Relaxed surfaces of Sc3OsC4 (Immm)

Miller indices refer to the conventional cell with roughly a = 3.3 Å, b = 4.5 Å, c = 12.3 Å. A slab's termination, or an adsorbate's site, needn't be the most stable one. Unless it was free, the lattice is the bulk crystal's, which may come from another functional.

A (001) slab (8 C, 2 Os and 6 Sc atoms), relaxed in PBEsol:
16
Lattice="3.3045 0 0 0 4.4524 0 0 0 25.7164" pbc="T T F"
Sc 1.652 0 7.597
C 0 1.523 8.19
C 0 2.929 8.19
Os 0 0 9.796
Sc 1.652 2.226 9.806
C 0 1.503 11.359
C 0 2.949 11.359
Sc 1.652 0 12.139
Sc 0 2.226 13.577
C 1.652 0.723 14.357
C 1.652 3.73 14.357
Sc 0 0 15.91
Os 1.652 2.226 15.92
C 1.652 0.703 17.526
C 1.652 3.749 17.526
Sc 0 2.226 18.12

A (001) slab with Sc2 beyond the crystal's formula (16 C, 4 Os and 14 Sc atoms), relaxed in PBEsol:
34
Lattice="3.3045 0 0 0 8.9047 0 0 0 28.6029" pbc="T T F"
Sc 1.652 0 7.626
Sc 0 2.347 8.986
Sc 0 6.559 8.986
C 1.652 0.745 9.661
C 1.652 3.752 9.692
C 1.652 5.153 9.692
C 1.652 8.16 9.661
Sc 0 0 11.203
Os 1.652 2.218 11.246
Os 1.652 6.687 11.247
Sc 0 4.453 11.286
C 1.652 0.722 12.792
C 1.652 3.727 12.81
C 1.652 5.179 12.811
C 1.652 8.181 12.793
Sc 0 2.221 13.583
Sc 0 6.684 13.587
Sc 1.652 4.458 15.02
Sc 1.652 8.899 15.016
C 0 1.499 15.792
C 0 2.951 15.793
C 0 5.956 15.811
C 0 7.402 15.81
Sc 1.652 2.225 17.317
Os 0 4.461 17.357
Sc 1.652 6.679 17.4
Os 0 8.896 17.356
C 0 1.525 18.911
C 0 2.926 18.911
C 0 5.933 18.942
C 0 7.424 18.942
Sc 1.652 0.12 19.617
Sc 1.652 4.332 19.617
Sc 0 6.678 20.977

A (001) slab with C4Sc6 beyond the crystal's formula (20 C, 4 Os and 18 Sc atoms), relaxed in PBEsol:
42
Lattice="3.3045 0 0 0 8.9047 0 0 0 33.2894" pbc="T T F"
Sc 0 0 7.917
C 1.652 0.797 9.091
C 1.652 8.108 9.091
Sc 0 2.215 9.837
Sc 0 6.689 9.837
Sc 1.652 0 11.26
Sc 1.652 4.452 11.398
C 0 1.494 12.015
C 0 2.937 12.017
C 0 5.968 12.017
C 0 7.411 12.015
Os 0 0 13.578
Sc 1.652 2.218 13.588
Os 0 4.452 13.598
Sc 1.652 6.687 13.588
C 0 1.502 15.142
C 0 2.95 15.149
C 0 5.954 15.146
C 0 7.404 15.14
Sc 1.652 0.002 15.923
Sc 1.652 4.451 15.932
Sc 0 2.225 17.367
Sc 0 6.68 17.357
C 1.652 0.724 18.147
C 1.652 3.727 18.149
C 1.652 5.176 18.143
C 1.652 8.181 18.141
Sc 0 0.008 19.701
Os 1.652 2.226 19.712
Sc 0 4.444 19.702
Os 1.652 6.679 19.692
C 1.652 0.732 21.274
C 1.652 3.72 21.274
C 1.652 5.163 21.273
C 1.652 8.194 21.273
Sc 0 6.679 21.891
Sc 0 2.226 22.03
Sc 1.652 0.011 23.453
Sc 1.652 4.441 23.453
C 0 1.43 24.198
C 0 3.023 24.198
Sc 1.652 2.226 25.373

A (001) slab with C2Os2Sc6 beyond the crystal's formula (18 C, 6 Os and 18 Sc atoms), relaxed in PBEsol:
42
Lattice="3.3045 0 0 0 8.9047 0 0 0 31.8462" pbc="T T F"
Sc 1.652 5.143 7.719
Sc 1.652 8.213 7.719
C 0 6.678 8.435
Sc 1.652 2.226 9.535
Os 0 4.544 9.731
Os 0 8.813 9.731
Sc 1.652 6.678 10.163
C 0 1.514 11.168
C 0 2.938 11.168
C 0 5.937 11.505
C 0 7.42 11.505
Sc 1.652 0.05 12.136
Sc 1.652 4.403 12.136
Sc 0 2.226 13.561
Sc 0 6.678 13.627
C 1.652 0.736 14.355
C 1.652 3.717 14.355
C 1.652 5.158 14.362
C 1.652 8.199 14.363
Sc 0 0.014 15.923
Os 1.652 2.226 15.923
Sc 0 4.438 15.923
Os 1.652 6.679 15.923
C 1.652 0.736 17.492
C 1.652 3.717 17.491
C 1.652 5.158 17.484
C 1.652 8.199 17.484
Sc 0 6.679 18.219
Sc 0 2.226 18.285
Sc 1.652 0.05 19.71
Sc 1.652 4.403 19.71
C 0 5.937 20.341
C 0 7.42 20.341
C 0 1.514 20.678
C 0 2.938 20.678
Sc 1.652 6.679 21.683
Os 0 4.545 22.115
Os 0 8.813 22.116
Sc 1.652 2.226 22.311
C 0 6.679 23.411
Sc 1.652 5.144 24.127
Sc 1.652 8.214 24.127

A (001) slab with C4Sc2 beyond the crystal's formula (8 C, 1 Os and 5 Sc atoms), relaxed in PBEsol:
14
Lattice="3.3045 0 0 0 4.4524 0 0 0 24.0315" pbc="T T F"
C 0 1.586 7.584
C 0 2.866 7.584
Sc 1.652 0 8.128
Sc 0 2.226 9.808
C 1.652 0.716 10.425
C 1.652 3.737 10.425
Sc 0 0 12.016
Os 1.652 2.226 12.016
C 1.652 0.716 13.606
C 1.652 3.737 13.606
Sc 0 2.226 14.224
Sc 1.652 0 15.903
C 0 1.586 16.447
C 0 2.866 16.447
